Relaxed structures: P6/mmm YCu5(10-10) on Pmn21 Cu3PSe4(010)

5 cells of YCu5(10-10) on 2 of Cu3PSe4(010), with [1-213] along [001]; the film is strained by −0.4% and −2.6% in the plane and +1.8% along its normal. The learned potential PET-MAD placed the film on the substrate, for up to three pairs of terminations. DFT then relaxed up to 6 Å on each side of the interface, with the rest of the substrate held and the rest of the film rigid, and the same atoms of each slab alone.

The interface (123 Cu, 16 P, 64 Se and 15 Y atoms), relaxed in r2SCAN+rVV10:
218
Lattice="6.3565 0 0 0 15.2758 0 0 0 51.2" pbc="T T F"
Se 5.695 2.011 6.608
Se 5.686 5.642 6.616
Se 5.695 9.649 6.608
Se 5.686 13.28 6.616
Cu 3.594 1.846 7.537
Se 2.315 3.816 7.508
Cu 3.582 5.785 7.537
Cu 3.594 9.484 7.537
Se 2.315 11.454 7.508
Cu 3.582 13.423 7.537
P 0.046 3.826 7.744
P 0.046 11.464 7.744
Cu 6.117 0.007 7.901
Cu 6.117 7.645 7.901
Se 2.298 -0.001 8.102
Se 2.298 7.637 8.102
Cu 3.202 3.82 9.761
Cu 3.202 11.457 9.761
Se 5.607 3.821 9.881
Se 5.607 11.459 9.881
P 3.193 0.001 10.16
Se 5.462 -0.001 10.195
P 3.193 7.638 10.16
Se 5.462 7.637 10.195
Cu 0.087 1.963 11.09
Cu 0.087 5.675 11.094
Cu 0.087 9.601 11.09
Cu 0.087 13.313 11.094
Se 2.456 1.857 11.182
Se 2.456 5.781 11.182
Se 2.456 9.495 11.182
Se 2.456 13.419 11.182
Se 5.634 1.962 13.341
Se 5.634 5.676 13.341
Se 5.634 9.6 13.341
Se 5.634 13.314 13.341
Cu 3.27 1.874 13.44
Cu 3.27 5.764 13.44
Cu 3.27 9.512 13.44
Cu 3.27 13.402 13.44
P 0.021 3.819 14.431
Se 2.288 3.819 14.386
P 0.021 11.457 14.431
Se 2.288 11.457 14.386
Cu 0.001 0 14.565
Se 2.4 0 14.623
Cu 0.001 7.638 14.565
Se 2.4 7.638 14.623
Se 5.578 3.819 16.539
Se 5.578 11.457 16.539
Cu 3.18 3.819 16.597
Cu 3.18 11.457 16.597
P 3.2 0 16.731
P 3.2 7.638 16.731
Se 5.466 0 16.776
Se 5.466 7.638 16.776
Cu 0.092 1.945 17.722
Cu 0.092 5.693 17.722
Cu 0.092 9.583 17.722
Cu 0.092 13.331 17.722
Se 2.456 1.857 17.821
Se 2.456 5.781 17.821
Se 2.456 9.495 17.821
Se 2.456 13.419 17.821
Se 5.634 1.962 19.98
Se 5.634 5.676 19.98
Se 5.634 9.6 19.98
Se 5.634 13.314 19.98
Cu 3.27 1.874 20.079
Cu 3.27 5.764 20.079
Cu 3.27 9.512 20.079
Cu 3.27 13.402 20.079
Se 2.288 3.819 21.025
Se 2.288 11.457 21.025
P 0.021 3.819 21.07
P 0.021 11.457 21.07
Cu 0.001 0 21.204
Cu 0.001 7.638 21.204
Se 2.4 0 21.262
Se 2.4 7.638 21.262
Cu 3.18 3.819 23.236
Se 5.578 3.819 23.178
Cu 3.18 11.457 23.236
Se 5.578 11.457 23.178
P 3.2 0 23.37
Se 5.466 0 23.416
P 3.2 7.638 23.37
Se 5.466 7.638 23.416
Cu 0.092 1.945 24.361
Cu 0.092 5.693 24.361
Cu 0.092 9.583 24.361
Cu 0.092 13.331 24.361
Se 2.456 1.857 24.46
Se 2.456 5.781 24.46
Se 2.456 9.495 24.46
Se 2.456 13.419 24.46
Se 5.482 9.689 26.477
Se 5.701 1.895 26.626
Cu 3.346 5.425 26.642
Se 5.661 5.444 26.625
Se 5.536 13.312 26.664
Cu 3.313 1.914 26.762
Cu 3.11 9.445 26.777
Cu 3.165 13.635 26.765
Se 2.106 11.54 27.327
Cu 6.249 7.641 27.404
Se 2.199 7.35 27.458
Cu 0.219 15.193 27.58
P 0.04 3.646 27.93
P 6.182 11.441 27.867
Se 2.345 3.795 27.96
Se 2.468 0.128 28.161
P 2.964 8.728 28.986
Se 5.038 7.948 29.443
Cu 1.454 11.726 29.583
Cu 5.937 3.152 30.034
Cu 4.554 13.141 30.123
Cu 2.525 4.591 30.282
P 3.248 14.883 30.314
Se 4.952 1.073 30.989
Se 0.389 13.326 30.971
Cu 4.815 9.589 31.064
Se 3.344 11.334 31.084
Se 4.758 4.837 31.22
Se 1.641 2.533 31.26
Se 1.83 6.74 31.319
Cu 4.454 7.217 31.662
Se 0.553 10.169 31.91
Y 1.369 15.271 32.534
Y 3.877 2.873 32.978
Cu 1.897 12.049 32.981
Y 5.143 12.106 33.025
Y 2.657 8.892 33.063
Cu 4.485 15.147 33.073
Y 0.078 5.783 33.221
Cu 3.163 5.841 33.191
Cu 5.651 8.719 33.24
Cu 0.68 2.867 33.315
Cu 3.096 13.615 34.432
Cu 5.78 1.261 34.626
Cu 0.651 10.416 34.595
Cu 1.988 4.323 34.734
Cu 4.455 7.349 34.667
Cu 3.502 0.548 35.239
Cu 2.885 11.275 35.222
Cu 0.951 12.742 35.202
Cu 5.368 14.255 35.223
Cu 4.773 9.699 35.34
Cu 1.606 2.044 35.395
Cu 6.055 3.567 35.359
Cu 4.159 5.089 35.362
Cu 2.251 6.622 35.397
Cu 0.336 8.139 35.385
Cu 1.262 15.013 35.858
Cu 3.834 2.787 36.022
Cu 2.554 8.961 35.982
Cu 5.103 11.98 35.98
Cu 0.022 5.857 36.114
Cu 0.019 13.513 37.444
Y 3.193 13.515 37.447
Cu 2.562 1.226 37.485
Y 5.74 1.256 37.499
Y 1.925 4.315 37.541
Cu 5.095 4.312 37.517
Cu 1.297 7.411 37.53
Y 4.453 7.409 37.503
Y 0.658 10.475 37.462
Cu 3.802 10.483 37.492
Cu 3.826 2.806 38.967
Cu 0.012 5.861 38.967
Cu 2.555 8.916 38.967
Cu 5.097 11.972 38.967
Cu 1.284 15.027 38.967
Cu 3.51 0.515 39.688
Cu 1.603 2.043 39.685
Cu 6.053 3.57 39.688
Cu 4.145 5.098 39.685
Cu 2.239 6.625 39.688
Cu 0.332 8.153 39.685
Cu 4.782 9.68 39.688
Cu 2.874 11.208 39.685
Cu 0.968 12.735 39.688
Cu 5.417 14.263 39.685
Cu 5.734 1.279 40.373
Cu 1.92 4.334 40.373
Cu 4.463 7.389 40.373
Cu 0.649 10.444 40.373
Cu 3.191 13.5 40.373
Cu 0.649 2.806 41.842
Cu 3.192 5.861 41.842
Cu 5.734 8.916 41.842
Cu 1.92 11.971 41.842
Cu 4.463 15.027 41.842
Y 3.828 2.806 41.893
Y 0.014 5.861 41.893
Y 2.557 8.916 41.893
Y 5.099 11.972 41.893
Y 1.285 15.027 41.893
Cu 5.734 1.276 43.447
Cu 1.92 4.331 43.447
Cu 4.463 7.386 43.447
Cu 0.649 10.442 43.447
Cu 3.192 13.497 43.447
Cu 3.484 0.533 43.941
Cu 1.632 2.017 43.936
Cu 6.026 3.589 43.941
Cu 4.175 5.072 43.936
Cu 2.212 6.644 43.941
Cu 0.361 8.128 43.936
Cu 4.755 9.699 43.941
Cu 2.904 11.183 43.936
Cu 0.941 12.754 43.941
Cu 5.446 14.238 43.936
Cu 3.826 2.804 44.645
Cu 0.012 5.86 44.645
Cu 2.555 8.915 44.645
Cu 5.098 11.97 44.645
Cu 1.284 15.025 44.645

The strained slab of P6/mmm YCu5(10-10) alone (75 Cu and 15 Y atoms), relaxed in r2SCAN+rVV10:
90
Lattice="6.3565 0 0 0 15.2758 0 0 0 25.6" pbc="T T F"
Cu 0.644 2.801 7.073
Y 3.828 2.8 7.056
Y 0.014 5.855 7.055
Cu 3.185 5.857 7.073
Y 2.553 8.91 7.055
Cu 5.73 8.911 7.073
Cu 1.912 11.968 7.073
Y 5.098 11.967 7.056
Y 1.284 15.021 7.054
Cu 4.459 15.021 7.073
Cu 5.732 1.27 8.491
Cu 1.918 4.326 8.491
Cu 4.46 7.381 8.489
Cu 0.646 10.436 8.49
Cu 3.188 13.492 8.49
Cu 3.496 0.515 9.193
Cu 1.61 2.028 9.193
Cu 6.039 3.57 9.195
Cu 4.153 5.083 9.191
Cu 2.226 6.625 9.195
Cu 0.339 8.138 9.193
Cu 4.768 9.68 9.194
Cu 2.881 11.193 9.191
Cu 0.954 12.735 9.197
Cu 5.423 14.248 9.194
Cu 3.823 2.799 9.911
Cu 0.01 5.854 9.911
Cu 2.552 8.91 9.911
Cu 5.094 11.964 9.912
Cu 1.28 15.02 9.91
Cu 2.553 1.271 11.39
Y 5.734 1.278 11.377
Y 1.919 4.331 11.377
Cu 5.094 4.327 11.39
Cu 1.281 7.382 11.39
Y 4.461 7.386 11.376
Y 0.647 10.441 11.377
Cu 3.823 10.437 11.39
Cu 0.009 13.493 11.39
Y 3.193 13.498 11.377
Cu 3.822 2.799 12.848
Cu 0.008 5.855 12.848
Cu 2.55 8.91 12.848
Cu 5.093 11.965 12.848
Cu 1.279 15.02 12.848
Cu 3.506 0.508 13.569
Cu 1.598 2.036 13.567
Cu 6.048 3.563 13.569
Cu 4.141 5.091 13.567
Cu 2.234 6.618 13.569
Cu 0.327 8.146 13.567
Cu 4.777 9.673 13.569
Cu 2.87 11.201 13.567
Cu 0.963 12.729 13.569
Cu 5.412 14.257 13.567
Cu 5.729 1.272 14.254
Cu 1.915 4.327 14.254
Cu 4.458 7.383 14.254
Cu 0.644 10.438 14.254
Cu 3.187 13.493 14.254
Cu 0.645 2.799 15.724
Cu 3.187 5.854 15.724
Cu 5.73 8.909 15.724
Cu 1.916 11.965 15.724
Cu 4.458 15.02 15.724
Y 3.823 2.799 15.775
Y 0.009 5.855 15.775
Y 2.552 8.91 15.775
Y 5.095 11.965 15.775
Y 1.281 15.02 15.775
Cu 5.73 1.269 17.328
Cu 1.916 4.325 17.328
Cu 4.458 7.38 17.328
Cu 0.644 10.435 17.328
Cu 3.187 13.49 17.328
Cu 3.479 0.527 17.822
Cu 1.628 2.01 17.818
Cu 6.022 3.582 17.822
Cu 4.17 5.066 17.818
Cu 2.208 6.637 17.822
Cu 0.356 8.121 17.818
Cu 4.75 9.692 17.822
Cu 2.899 11.176 17.818
Cu 0.937 12.747 17.822
Cu 5.442 14.231 17.818
Cu 3.822 2.798 18.526
Cu 0.008 5.853 18.526
Cu 2.55 8.908 18.526
Cu 5.093 11.963 18.526
Cu 1.279 15.018 18.526

The interface (123 Cu, 16 P, 64 Se and 15 Y atoms), relaxed in r2SCAN+rVV10:
218
Lattice="6.3565 0 0 0 15.2758 0 0 0 51.2" pbc="T T F"
Se 5.695 2.011 6.854
Se 5.686 5.642 6.862
Se 5.695 9.649 6.854
Se 5.686 13.28 6.862
Cu 3.594 1.846 7.782
Se 2.315 3.816 7.754
Cu 3.582 5.785 7.783
Cu 3.594 9.484 7.782
Se 2.315 11.454 7.754
Cu 3.582 13.423 7.783
P 0.046 3.826 7.989
P 0.046 11.464 7.989
Cu 6.117 0.007 8.147
Cu 6.117 7.645 8.147
Se 2.298 -0.001 8.347
Se 2.298 7.637 8.347
Cu 3.202 3.82 10.006
Cu 3.202 11.457 10.006
Se 5.607 3.821 10.126
Se 5.607 11.459 10.126
P 3.193 0.001 10.406
Se 5.462 -0.001 10.44
P 3.193 7.638 10.406
Se 5.462 7.637 10.44
Cu 0.087 1.963 11.335
Cu 0.087 5.675 11.34
Cu 0.087 9.601 11.335
Cu 0.087 13.313 11.34
Se 2.456 1.857 11.428
Se 2.456 5.781 11.428
Se 2.456 9.495 11.428
Se 2.456 13.419 11.428
Se 5.634 1.962 13.586
Se 5.634 5.676 13.586
Se 5.634 9.6 13.586
Se 5.634 13.314 13.586
Cu 3.27 1.874 13.686
Cu 3.27 5.764 13.686
Cu 3.27 9.512 13.686
Cu 3.27 13.402 13.686
Se 2.288 3.819 14.631
Se 2.288 11.457 14.631
P 0.021 3.819 14.677
P 0.021 11.457 14.677
Cu 0.001 0 14.81
Cu 0.001 7.638 14.81
Se 2.4 0 14.869
Se 2.4 7.638 14.869
Cu 3.18 3.819 16.843
Se 5.578 3.819 16.784
Cu 3.18 11.457 16.843
Se 5.578 11.457 16.784
P 3.2 0 16.977
Se 5.466 0 17.022
P 3.2 7.638 16.977
Se 5.466 7.638 17.022
Cu 0.092 1.945 17.968
Cu 0.092 5.693 17.968
Cu 0.092 9.583 17.968
Cu 0.092 13.331 17.968
Se 2.456 1.857 18.067
Se 2.456 5.781 18.067
Se 2.456 9.495 18.067
Se 2.456 13.419 18.067
Se 5.634 1.962 20.225
Se 5.634 5.676 20.225
Se 5.634 9.6 20.225
Se 5.634 13.314 20.225
Cu 3.27 1.874 20.325
Cu 3.27 5.764 20.325
Cu 3.27 9.512 20.325
Cu 3.27 13.402 20.325
P 0.021 3.819 21.316
Se 2.288 3.819 21.27
P 0.021 11.457 21.316
Se 2.288 11.457 21.27
Cu 0.001 0 21.449
Cu 0.001 7.638 21.449
Se 2.4 0 21.508
Se 2.4 7.638 21.508
Se 5.578 3.819 23.423
Se 5.578 11.457 23.423
Cu 3.18 3.819 23.482
Cu 3.18 11.457 23.482
P 3.2 0 23.616
P 3.2 7.638 23.616
Se 5.466 0 23.661
Se 5.466 7.638 23.661
Cu 0.092 1.945 24.607
Cu 0.092 5.693 24.607
Cu 0.092 9.583 24.607
Cu 0.092 13.331 24.607
Se 2.456 1.857 24.706
Se 2.456 5.781 24.706
Se 2.456 9.495 24.706
Se 2.456 13.419 24.706
Se 5.7 1.986 26.92
Cu 3.296 5.705 26.931
Se 5.657 5.743 26.861
Se 5.669 9.689 26.854
Cu 3.33 9.785 26.911
Se 5.68 13.393 26.906
Cu 3.324 2.025 26.959
Cu 3.305 13.396 26.953
Se 2.517 7.767 27.825
P 0.044 3.9 27.959
Cu 0.147 7.707 28.006
P 0.02 11.518 28.01
Se 2.479 0.068 28.059
Se 2.319 3.892 28.09
Se 2.305 11.546 28.079
Cu 0.079 0.03 28.242
P 3.293 7.321 29.875
Se 5.438 3.897 30.092
Cu 3.302 5.04 30.073
Se 5.406 11.714 30.142
P 3.283 0.029 30.159
Se 5.489 7.961 30.167
Cu 2.914 11.285 30.421
Se 5.53 15.251 30.505
Se 2.656 1.961 31.145
Se 2.104 8.998 31.097
Cu 5.732 5.867 31.317
Se 2.293 13.492 31.375
Cu 5.12 9.85 31.728
Cu 5.351 2.124 31.751
Se 1.868 5.375 32.04
Cu 0.588 11.766 31.976
Cu 5.198 13.699 32.606
Cu 4.096 4.408 32.677
Cu 6.288 7.732 32.755
Cu 2.814 10.583 32.794
Cu 1.196 1.462 32.876
Cu 3.567 2.157 33.535
Cu 1.034 14.376 33.538
Cu 4.237 6.724 33.591
Cu 2.282 8.316 33.557
Cu 4.962 11.468 33.62
Cu 3.046 12.865 33.616
Cu 5.518 0.593 33.715
Cu 6.147 5.322 33.669
Cu 0.483 9.884 33.658
Cu 1.766 3.702 33.755
Cu 5.812 2.971 34.086
Cu 4.553 9.11 34.089
Cu 3.251 15.171 34.237
Cu 2.002 6.084 34.375
Cu 0.809 12.14 34.355
Y 1.338 1.455 35.722
Cu 4.493 1.484 35.737
Y 3.937 4.485 35.692
Y 0.041 7.6 35.707
Cu 3.292 7.635 35.714
Y 2.693 10.631 35.716
Y 5.198 13.696 35.686
Cu 0.686 4.491 35.784
Cu 5.811 10.611 35.785
Cu 2.031 13.696 35.763
Cu 5.795 2.984 37.227
Cu 2.004 6.058 37.157
Cu 4.534 9.107 37.232
Cu 0.73 12.16 37.19
Cu 3.269 15.22 37.225
Cu 5.487 0.708 37.931
Cu 3.579 2.236 37.928
Cu 1.673 3.763 37.931
Cu 6.122 5.291 37.928
Cu 4.215 6.819 37.931
Cu 2.308 8.346 37.928
Cu 0.401 9.874 37.931
Cu 4.85 11.402 37.928
Cu 2.944 12.929 37.931
Cu 1.036 14.457 37.928
Cu 1.353 1.472 38.65
Cu 3.896 4.527 38.65
Cu 0.082 7.582 38.65
Cu 2.624 10.637 38.65
Cu 5.167 13.693 38.65
Cu 2.628 2.998 40.097
Y 5.808 3.007 40.103
Y 1.994 6.063 40.103
Cu 5.171 6.053 40.097
Cu 1.357 9.108 40.097
Y 4.537 9.118 40.103
Y 0.723 12.173 40.103
Cu 3.899 12.164 40.097
Cu 0.085 15.219 40.097
Y 3.265 15.228 40.103
Cu 1.352 1.472 41.57
Cu 3.894 4.527 41.57
Cu 0.081 7.582 41.57
Cu 2.623 10.637 41.57
Cu 5.166 13.693 41.57
Cu 5.489 0.706 42.278
Cu 3.573 2.24 42.287
Cu 1.675 3.761 42.278
Cu 6.115 5.295 42.287
Cu 4.218 6.816 42.278
Cu 2.301 8.35 42.287
Cu 0.404 9.871 42.278
Cu 4.844 11.405 42.287
Cu 2.947 12.926 42.278
Cu 1.03 14.46 42.287
Cu 5.805 2.995 42.985
Cu 1.992 6.051 42.985
Cu 4.534 9.106 42.985
Cu 0.72 12.161 42.985
Cu 3.263 15.216 42.985
Y 1.359 1.47 44.423
Cu 4.535 1.47 44.403
Cu 0.721 4.525 44.403
Y 3.901 4.525 44.423
Y 0.088 7.58 44.423
Cu 3.264 7.58 44.403
Y 2.63 10.636 44.423
Cu 5.806 10.636 44.403
Cu 1.992 13.691 44.403
Y 5.173 13.691 44.423

The strained slab of P6/mmm YCu5(10-10) alone (75 Cu and 15 Y atoms), relaxed in r2SCAN+rVV10:
90
Lattice="6.3565 0 0 0 15.2758 0 0 0 25.6" pbc="T T F"
Cu 1.343 1.549 7.091
Cu 3.887 4.603 7.091
Cu 0.073 7.659 7.091
Cu 2.615 10.714 7.091
Cu 5.159 13.768 7.091
Cu 5.498 0.765 7.766
Cu 3.545 2.332 7.766
Cu 1.685 3.821 7.765
Cu 6.089 5.387 7.765
Cu 4.227 6.875 7.766
Cu 2.275 8.442 7.766
Cu 0.413 9.931 7.765
Cu 4.817 11.497 7.766
Cu 2.956 12.986 7.766
Cu 1.004 14.553 7.766
Cu 3.251 0.021 8.247
Cu 5.793 3.076 8.243
Cu 1.98 6.131 8.245
Cu 4.522 9.186 8.245
Cu 0.708 12.242 8.243
Y 1.345 1.551 9.829
Y 3.888 4.606 9.829
Y 0.074 7.661 9.829
Y 2.616 10.716 9.829
Y 5.16 13.771 9.829
Cu 4.522 1.549 9.863
Cu 0.708 4.604 9.863
Cu 3.251 7.659 9.863
Cu 5.794 10.715 9.863
Cu 1.979 13.769 9.863
Cu 3.25 0.021 11.329
Cu 5.793 3.076 11.33
Cu 1.979 6.131 11.33
Cu 4.522 9.187 11.329
Cu 0.708 12.241 11.33
Cu 5.475 0.785 12.034
Cu 3.568 2.313 12.032
Cu 1.661 3.84 12.034
Cu 6.111 5.368 12.032
Cu 4.204 6.896 12.034
Cu 2.297 8.424 12.032
Cu 0.39 9.951 12.034
Cu 4.839 11.479 12.032
Cu 2.933 13.006 12.034
Cu 1.025 14.534 12.032
Cu 1.342 1.549 12.753
Cu 3.885 4.604 12.753
Cu 0.07 7.659 12.753
Cu 2.613 10.714 12.753
Cu 5.156 13.77 12.753
Cu 0.074 0.02 14.201
Y 3.254 0.029 14.207
Cu 2.617 3.075 14.201
Y 5.797 3.084 14.207
Y 1.983 6.14 14.207
Cu 5.159 6.13 14.201
Cu 1.345 9.185 14.201
Y 4.525 9.195 14.207
Cu 3.888 12.241 14.201
Y 0.712 12.25 14.207
Cu 1.341 1.549 15.673
Cu 3.883 4.604 15.673
Cu 0.069 7.659 15.673
Cu 2.612 10.715 15.673
Cu 5.155 13.77 15.673
Cu 5.478 0.783 16.382
Cu 3.561 2.317 16.391
Cu 1.664 3.838 16.382
Cu 6.104 5.372 16.391
Cu 4.207 6.893 16.382
Cu 2.29 8.427 16.391
Cu 0.393 9.948 16.382
Cu 4.833 11.482 16.391
Cu 2.936 13.003 16.382
Cu 1.019 14.537 16.391
Cu 3.252 0.017 17.089
Cu 5.794 3.072 17.089
Cu 1.98 6.128 17.089
Cu 4.523 9.183 17.089
Cu 0.709 12.238 17.089
Y 1.348 1.547 18.527
Cu 4.524 1.547 18.507
Cu 0.71 4.602 18.507
Y 3.89 4.602 18.527
Y 0.076 7.658 18.527
Cu 3.252 7.658 18.507
Y 2.619 10.713 18.527
Cu 5.795 10.713 18.507
Cu 1.981 13.768 18.507
Y 5.162 13.768 18.527
